Relaxed structures: Ge0.875Sn0.125/Si0.625Ge0.375 on Ge0.9Sn0.1(001)

Each layer is strained to the substrate's lattice, and an alloy is one quasirandom cell.

A superlattice of the two layers (Ge59Si32Sn5), relaxed in r2SCAN:
96
Lattice="8.1162 0 0 0 8.1162 0 0 0 33.3541" pbc="T T T"
Ge 4.054 0.001 0.743
Ge 4.07 4.051 0.716
Ge 8.106 4.074 0.693
Ge 0.009 8.093 0.721
Ge 2.017 4.073 2.084
Ge 6.103 4.066 2.143
Ge 2.018 8.095 2.146
Ge 6.104 8.1 2.146
Ge 6.177 2.025 3.53
Ge 1.948 2.054 3.453
Ge 2.04 6.053 3.555
Ge 6.081 6.083 3.593
Ge 0.049 2.046 4.973
Sn 4.02 2.043 4.987
Ge 0.023 6.065 4.969
Ge 4.039 6.057 5.025
Ge 0.104 8.104 6.34
Ge 0.025 4.067 6.427
Ge 4.046 4.12 6.545
Ge 3.94 8.035 6.458
Sn 6.115 0.052 7.848
Ge 6.128 4.028 7.86
Ge 2.001 4.09 7.938
Ge 1.986 8.078 7.926
Ge 1.949 2.027 9.301
Ge 6.183 2.129 9.374
Ge 2.01 6.085 9.421
Sn 6.089 6.012 9.508
Ge 0.027 2.054 10.843
Sn 4.046 2.05 10.857
Ge 0.106 6.075 10.939
Ge 3.942 6.072 10.968
Ge 0.019 0.005 12.277
Ge 0.048 4.063 12.318
Ge 4.012 4.123 12.439
Ge 4.041 8.055 12.398
Ge 6.129 4.093 13.737
Ge 6.13 8.085 13.735
Ge 1.987 4.068 13.823
Ge 1.987 8.111 13.762
Ge 1.93 2.013 15.147
Ge 6.188 2.031 15.096
Ge 1.993 6.107 15.222
Ge 6.123 6.088 15.21
Sn 4.067 2.02 16.59
Ge 8.111 2.022 16.633
Ge 4.058 6.099 16.6
Ge 0 6.096 16.675
Si 8.109 0.008 18.029
Si 0.025 4.052 18.001
Ge 4.028 4.143 18.073
Ge 4.064 8.034 18.105
Si 6.133 0.007 19.388
Si 1.98 4.071 19.388
Ge 6.133 4.05 19.377
Si 1.982 8.105 19.383
Si 2.011 2.023 20.684
Si 6.102 2.004 20.708
Si 1.988 6.094 20.702
Ge 6.126 6.113 20.753
Si 0.002 2.02 22.037
Si 4.054 2.02 21.97
Si 4.015 6.094 21.992
Si 0.043 6.093 22.089
Ge 4.048 0.003 23.349
Si 0.03 4.053 23.348
Ge 4.023 4.053 23.319
Si 0.008 0.003 23.376
Si 2.003 0.028 24.691
Si 2.003 4.029 24.688
Ge 6.11 4.088 24.685
Si 6.111 8.087 24.688
Si 2.014 2.024 25.996
Ge 6.101 2.002 26.027
Ge 2.04 6.091 26.017
Si 6.076 6.114 26.048
Ge 4.016 2.021 27.35
Ge 0.043 2.021 27.418
Si 4.075 6.096 27.36
Ge 8.098 6.095 27.426
Ge 4.027 4.079 28.717
Ge 4.047 8.095 28.747
Si 0.012 0.004 28.787
Si 0.031 4.054 28.76
Si 6.106 0.03 30.07
Ge 6.106 4.024 30.076
Si 2.011 4.065 30.1
Si 2.011 8.107 30.11
Si 2.028 2.027 31.408
Si 6.089 1.995 31.427
Si 2.029 6.086 31.417
Ge 6.087 6.118 31.411
Si 0.001 2.018 32.725
Si 4.058 2.019 32.719
Si 0.02 6.092 32.715
Si 4.038 6.092 32.74
